Relaxed structures: I-42d AgAlTe2(110) on P63/mmc MoSe2(0001)

2 cells of AgAlTe2(110) on 11 of MoSe2(0001), with [1-10] along [5-4-10]; the film is strained by +1.1% and −4.3% in the plane and +1.5% along its normal. The learned potential PET-MAD placed the film on the substrate, for up to three pairs of terminations. DFT then relaxed up to 6 Å on each side of the interface, with the rest of the substrate held and the rest of the film rigid, and the same atoms of each slab alone.

The strained slab of I-42d AgAlTe2(110) alone (18 Ag, 18 Al and 36 Te atoms), relaxed in r2SCAN+rVV10:
72
Lattice="-1.655 8.5995 0 -11.5849 -2.8665 0 0 0 33.6" pbc="T T F"
Te -4.738 0.261 7.108
Te -11.355 3.129 7.107
Te -10.74 -1.41 7.754
Te -5.776 4.322 7.755
Al -4.196 2.358 8.359
Al -10.814 5.227 8.359
Ag -10.037 1.187 8.459
Ag -5.072 6.918 8.459
Ag -5.767 -0.062 9.637
Ag -12.387 2.803 9.635
Te -2.277 3.141 9.921
Te -8.897 6.008 9.922
Al -0.455 1.276 10.005
Al -7.075 4.143 10.005
Te -7.968 1.666 10.162
Te -3.002 7.399 10.161
Te -10.577 -1.169 12.159
Te -5.612 4.564 12.16
Te -4.761 0.067 12.304
Al -9.447 1.193 12.267
Ag -3.661 2.596 12.288
Te -11.382 2.933 12.304
Ag -10.282 5.462 12.288
Al -4.482 6.926 12.267
Te -8.051 1.535 14.444
Te -3.086 7.268 14.444
Al -6.143 -0.212 14.545
Ag -0.334 1.194 14.521
Ag -6.954 4.06 14.521
Al -1.178 5.521 14.545
Te -2.28 3.141 14.632
Te -8.9 6.008 14.632
Te -4.758 0.273 16.715
Te -11.378 3.139 16.715
Ag -9.433 1.192 16.822
Al -3.664 2.657 16.8
Al -10.284 5.523 16.8
Ag -4.468 6.925 16.822
Te -10.538 -1.33 16.899
Te -5.573 4.403 16.899
Te -2.259 2.968 18.991
Te -8.879 5.835 18.991
Ag -6.126 -0.239 19.067
Al -0.351 1.221 19.092
Al -6.971 4.088 19.092
Ag -1.161 5.494 19.067
Te -8.072 1.708 19.179
Te -3.107 7.441 19.179
Te -10.551 -1.16 21.262
Al -9.457 1.223 21.347
Te -5.586 4.573 21.262
Al -4.492 6.956 21.347
Te -4.745 0.104 21.446
Ag -3.641 2.625 21.369
Te -11.365 2.97 21.446
Ag -10.261 5.491 21.369
Te -7.974 1.62 23.444
Te -3.009 7.353 23.444
Al -6.19 -0.265 23.626
Al -1.225 5.468 23.626
Te -2.163 3.005 23.693
Te -8.783 5.871 23.693
Ag -11.48 -1.667 23.905
Ag -6.515 4.066 23.905
Ag -9.907 0.875 25.199
Al -4.283 2.687 25.168
Al -10.903 5.554 25.168
Ag -4.942 6.608 25.199
Te -4.893 0.247 25.815
Te -11.513 3.114 25.815
Te -10.573 -1.387 26.502
Te -5.608 4.346 26.502
